Relaxed surfaces of BaSc2Se4 (P2/m)

Miller indices refer to the conventional cell with roughly a = 6.8 Å, b = 4.0 Å, c = 7.9 Å, beta = 106.7°. A slab's termination, or an adsorbate's site, needn't be the most stable one. Unless it was free, the lattice is the bulk crystal's, which may come from another functional.

A (001) slab (4 Ba, 8 Sc and 16 Se atoms), relaxed in r2SCAN:
28
Lattice="7.8049 0 0 3.641 6.9035 0 0 0 30.9258" pbc="T T F"
Ba 7.753 2.323 8.321
Se 5.775 1.129 10.167
Se 1.97 1.153 10.165
Se 3.731 4.604 10.174
Se 7.662 4.656 10.165
Sc 1.85 3.47 11.676
Sc 5.698 3.495 11.67
Sc 3.667 6.861 11.67
Sc 7.519 6.889 11.698
Se 7.723 2.305 13.128
Se 3.798 2.272 13.202
Se 5.636 5.753 13.181
Se 9.505 5.752 13.202
Ba 5.873 1.189 15.442
Ba 3.653 4.557 15.484
Se 5.728 3.474 17.723
Se 3.663 6.898 17.723
Se 7.531 6.896 17.744
Se 9.608 3.441 17.798
Sc 7.676 2.276 19.25
Sc 5.648 5.76 19.228
Sc 3.829 2.251 19.256
Sc 9.5 5.788 19.256
Se 1.864 1.09 20.76
Se 5.795 1.141 20.752
Se 3.751 4.616 20.759
Se 7.557 4.592 20.76
Ba 9.578 3.423 22.605
